Relaxed point defects in Ta3Ge (I-4)

Each is one defect in a periodic cell, named by the atoms that it adds and removes. Nearby atoms may have rearranged, and its site needn't be the most stable one. Unless it was free, the lattice is the bulk crystal's, which may come from another functional.

One interstitial H atom (Ge8HTa24), relaxed in r2SCAN with the lattice free:
33
Lattice="0.0011 -0.0045 10.3545 5.1726 5.1781 -7.7676 -15.5189 -5.1805 12.9437" pbc="T T T"
Ge 0.254 2.16 -1.379
Ta -3.182 2.213 -0.04
Ta 2.225 3.181 0.046
Ta 0.133 1.497 1.223
Ge -2.16 0.246 1.369
Ta -4.3 1.009 2.689
Ge 0.259 2.152 3.796
Ta -1.501 0.121 3.94
Ta -4.134 -0.897 5.041
Ta -6.205 0.881 5.045
Ta -3.176 2.215 5.122
Ta 2.227 3.175 5.203
Ta 0.139 1.492 6.396
Ge -8.181 -0.264 6.546
H -5.171 -0.011 6.467
Ge -2.155 0.243 6.543
Ta -6.059 -1.047 7.893
Ta -4.277 1.022 7.888
Ge -10.595 -2.177 8.976
Ta -8.84 -0.144 9.124
Ta -1.499 0.122 9.122
Ta -6.188 0.857 10.247
Ta -7.16 -2.238 10.318
Ta -4.157 -0.881 10.252
Ta -12.566 -3.198 10.381
Ta -10.479 -1.521 11.582
Ge -8.183 -0.271 11.726
Ta -6.04 -1.03 13.038
Ge -10.592 -2.174 14.16
Ta -8.837 -0.136 14.3
Ta -7.159 -2.236 15.474
Ta -12.568 -3.195 15.576
Ta -10.473 -1.518 16.757

One interstitial Cl atom (ClGe16Ta48), relaxed in r2SCAN with the lattice free:
65
Lattice="0 0 10.4117 0 -10.3884 0 10.3884 0 0" pbc="T T T"
Ta 7.246 -8.116 0.024
Ta 2.196 -7.179 0.035
Ta 8.198 -3.217 0.035
Ta 3.148 -2.281 0.024
Ta 9.519 -6.201 0.091
Ta 0.875 -4.196 0.091
Ta 0.132 -8.867 1.226
Ge 4.947 -7.342 1.219
Ge 5.447 -3.055 1.219
Ta 10.262 -1.529 1.226
Ge 8.248 -10.142 1.375
Ta 6.722 -5.328 1.368
Ta 3.672 -5.069 1.368
Ge 2.146 -0.254 1.375
Ta 1.005 -6.071 2.503
Ta 9.389 -4.326 2.503
Ta 6.081 -9.369 2.646
Ta 2.92 -8.343 2.57
Ta 8.41 -7.391 2.559
Ta 1.984 -3.005 2.559
Ta 7.474 -2.053 2.57
Ta 4.313 -1.028 2.646
Ge 0.232 -8.215 3.826
Ta 5.089 -6.691 3.837
Ta 5.305 -3.705 3.837
Ge 10.162 -2.182 3.826
Ta 8.892 -10.279 3.961
Ge 7.376 -5.411 3.976
Ge 3.018 -4.986 3.976
Ta 1.502 -0.118 3.961
Ta 4.067 -9.37 4.79
Ta 6.327 -1.027 4.79
Ta 7.273 -8.102 5.128
Ta 3.121 -2.295 5.128
Ta 2.188 -7.191 5.274
Ta 9.515 -6.194 5.297
Ta 0.879 -4.202 5.297
Ta 8.206 -3.206 5.274
Ta 0.118 -8.88 6.442
Ge 4.964 -7.365 6.433
Ge 5.43 -3.031 6.433
Ta 10.276 -1.516 6.442
Cl 5.197 -0.004 6.503
Ge 8.224 -10.159 6.573
Ta 6.709 -5.313 6.564
Ta 3.685 -5.083 6.564
Ge 2.17 -0.237 6.573
Ta 8.399 -7.383 7.732
Ta 0.999 -6.074 7.709
Ta 9.395 -4.322 7.709
Ta 1.995 -3.013 7.732
Ta 2.906 -8.316 7.877
Ta 7.488 -2.08 7.877
Ta 6.22 -9.262 8.216
Ta 4.174 -1.134 8.216
Ge 0.215 -8.213 9.03
Ta 5.083 -6.698 9.045
Ta 5.311 -3.699 9.045
Ge 10.179 -2.183 9.03
Ta 8.898 -10.285 9.169
Ge 7.375 -5.427 9.18
Ge 3.019 -4.969 9.18
Ta 1.495 -0.112 9.169
Ta 4.173 -9.508 10.36
Ta 6.221 -0.888 10.36

One interstitial B atom (BGe16Ta48), relaxed in r2SCAN with the lattice free:
65
Lattice="0.0056 0.0038 10.2747 0.0125 -10.3586 -0.0038 10.4486 -0.0125 0.0056" pbc="T T T"
Ta 2.267 -7.135 0.049
Ta 9.604 -6.229 0.112
Ta 0.883 -4.141 0.055
Ta 8.206 -3.261 0.069
Ta 0.2 -8.899 1.231
Ge 4.938 -7.343 1.225
Ge 5.512 -3.005 1.211
Ge 8.279 -10.089 1.346
Ta 6.725 -5.349 1.346
Ta 3.728 -4.987 1.275
Ta 10.278 -1.504 1.252
Ge 2.208 -0.335 1.315
Ta 1.062 -6.057 2.449
Ta 8.51 -7.427 2.521
Ta 9.454 -4.337 2.45
Ta 2.002 -2.934 2.51
Ta 3.005 -8.438 2.605
Ta 7.485 -1.983 2.611
Ta 6.119 -9.354 2.663
Ta 4.349 -1.033 2.672
Ge 0.326 -8.205 3.77
Ta 5.072 -6.658 3.806
Ta 5.395 -3.689 3.82
Ge 10.178 -2.192 3.779
Ta 8.977 -10.207 3.881
Ge 7.426 -5.469 3.901
Ge 3.053 -4.899 3.913
Ta 1.523 -0.196 3.874
Ta 4.219 -9.509 5.031
Ta 6.282 -0.863 5.044
Ta 7.209 -8.135 5.061
Ta 2.275 -7.159 5.168
Ta 9.575 -6.22 5.21
Ta 0.877 -4.185 5.204
Ta 8.221 -3.245 5.155
Ta 3.269 -2.288 5.198
Ge 4.958 -7.359 6.347
Ta 10.227 -1.45 6.349
Ta 0.202 -8.849 6.368
Ge 5.618 -3.019 6.36
Ge 8.283 -10.03 6.476
Ta 6.775 -5.38 6.453
Ta 3.765 -5.025 6.485
Ge 2.167 -0.27 6.469
Ta 1.03 -6.028 7.58
Ta 9.37 -4.319 7.604
Ta 1.706 -2.979 7.623
Ta 8.527 -7.424 7.65
B 3.856 -3.082 7.665
Ta 7.499 -1.897 7.748
Ta 6.156 -9.274 7.81
Ta 2.989 -8.381 7.751
Ta 4.367 -0.941 7.778
Ge 0.341 -8.179 8.913
Ta 5.562 -3.746 8.941
Ge 10.061 -2.13 8.934
Ta 8.959 -10.131 9.031
Ta 5.057 -6.651 8.957
Ge 3.049 -4.859 9.014
Ta 1.487 -0.182 9.015
Ge 7.458 -5.552 9.088
Ta 3.293 -2.245 10.11
Ta 4.22 -9.478 10.17
Ta 6.27 -0.856 10.159
Ta 7.203 -8.128 10.254

One interstitial C atom (CGe16Ta48), relaxed in r2SCAN with the lattice free:
65
Lattice="-0.0555 0.0005 10.3327 -0.0071 -10.3377 -0.0007 10.4063 0.0071 -0.0562" pbc="T T T"
Ta 7.047 -8.221 -0.009
Ta 8.176 -3.198 0.036
Ta 2.254 -7.132 0.054
Ta 9.499 -6.192 0.053
Ta 0.898 -4.134 0.12
Ta 0.035 -8.816 1.124
Ge 4.872 -7.333 1.22
Ge 5.495 -3.036 1.198
Ta 10.247 -1.49 1.192
Ta 6.712 -5.376 1.277
Ge 8.175 -10.162 1.386
Ta 3.698 -5.007 1.365
Ge 2.146 -0.257 1.35
Ta 9.376 -4.307 2.441
Ta 8.358 -7.426 2.55
Ta 1.002 -6.047 2.464
Ta 2.939 -8.394 2.63
Ta 1.95 -2.962 2.554
Ta 7.413 -2.011 2.646
Ta 6.027 -9.347 2.673
Ta 4.297 -1.053 2.669
Ge 0.259 -8.202 3.743
Ta 5.025 -6.677 3.807
Ta 5.308 -3.695 3.809
Ge 10.104 -2.168 3.765
Ta 8.876 -10.198 3.935
Ge 7.346 -5.427 3.886
Ta 1.482 -0.173 3.925
Ge 2.991 -4.924 3.956
Ta 4.162 -9.494 5.042
Ta 6.209 -0.891 5.05
Ta 7.155 -8.11 5.114
Ta 3.194 -2.243 5.111
Ta 2.204 -7.171 5.198
Ta 9.494 -6.206 5.207
Ta 8.155 -3.231 5.192
Ta 0.843 -4.169 5.275
Ta 0.09 -8.857 6.34
Ge 4.903 -7.344 6.362
Ta 6.686 -5.355 6.443
Ge 5.457 -3.033 6.361
Ta 10.197 -1.489 6.378
Ge 8.176 -10.067 6.539
Ta 3.679 -5.039 6.525
Ge 2.138 -0.277 6.502
Ta 1.028 -6.032 7.637
Ta 9.367 -4.334 7.597
Ta 1.932 -2.969 7.694
Ta 6.019 -9.339 7.843
Ta 2.988 -8.418 7.761
Ta 8.443 -7.438 7.758
Ta 7.408 -2.012 7.78
Ta 4.277 -1.041 7.83
Ge 0.449 -8.219 8.848
Ge 10.086 -2.199 8.927
Ta 4.986 -6.663 8.974
Ge 7.312 -5.39 9.031
Ta 5.286 -3.664 8.957
Ta 8.904 -10.181 9.089
Ge 2.983 -4.894 9.127
Ta 1.485 -0.223 9.067
C 9.035 -8.175 9.747
Ta 4.11 -9.495 10.222
Ta 6.162 -0.892 10.198
Ta 3.169 -2.241 10.299

One interstitial Ni atom (Ge16NiTa48), relaxed in r2SCAN with the lattice free:
65
Lattice="-0.0152 -0.0229 10.3406 0.0889 -10.3514 0.023 10.45 -0.0885 -0.0151" pbc="T T T"
Ta 8.263 -3.264 0.027
Ta 2.282 -7.197 0.137
Ta 9.577 -6.242 0.133
Ta 0.931 -4.171 0.112
Ge 5.001 -7.394 1.236
Ge 5.527 -3.089 1.165
Ta 10.31 -1.582 1.244
Ge 8.352 -10.187 1.325
Ta 0.216 -8.889 1.255
Ta 6.775 -5.389 1.346
Ta 3.742 -5.053 1.319
Ge 2.191 -0.302 1.353
Ta 8.521 -7.471 2.546
Ta 1.059 -6.063 2.512
Ta 9.464 -4.392 2.475
Ta 1.999 -2.979 2.549
Ta 3.068 -8.451 2.644
Ta 7.488 -2.073 2.601
Ta 4.367 -1.104 2.643
Ta 6.212 -9.41 2.659
Ge 0.312 -8.22 3.813
Ta 5.398 -3.764 3.751
Ge 10.22 -2.247 3.801
Ta 9.033 -10.301 3.863
Ta 5.107 -6.744 3.873
Ge 7.436 -5.512 3.934
Ge 3.083 -4.933 3.941
Ta 1.537 -0.147 3.955
Ta 4.332 -9.557 4.924
Ta 6.285 -0.96 5.025
Ta 7.289 -8.23 5.123
Ta 3.28 -2.298 5.126
Ta 2.247 -7.139 5.151
Ta 9.592 -6.278 5.219
Ta 8.248 -3.265 5.185
Ta 0.916 -4.162 5.258
Ge 5.621 -3.151 6.3
Ge 8.448 -10.236 6.442
Ge 4.982 -7.452 6.408
Ta 10.381 -1.591 6.404
Ta 0.249 -8.802 6.453
Ta 6.772 -5.458 6.498
Ta 3.758 -5.07 6.526
Ge 2.256 -0.238 6.523
Ni 4.136 -9.43 7.567
Ta 9.39 -4.33 7.641
Ta 8.482 -7.469 7.681
Ta 0.847 -5.921 7.678
Ta 2.002 -3.025 7.71
Ta 2.638 -7.754 7.813
Ta 7.53 -2.08 7.774
Ta 6.457 -9.573 7.929
Ta 4.468 -1.394 7.888
Ge 0.226 -8.138 9.044
Ta 5.11 -6.806 9.002
Ta 5.358 -3.836 8.952
Ge 10.304 -2.231 9.001
Ta 1.676 -10.357 9.096
Ta 9.076 -10.317 9.069
Ge 7.423 -5.543 9.116
Ge 3.021 -5.082 9.081
Ta 4.302 -9.586 10.233
Ta 6.264 -0.993 10.205
Ta 7.275 -8.209 10.308
Ta 3.21 -2.297 10.298
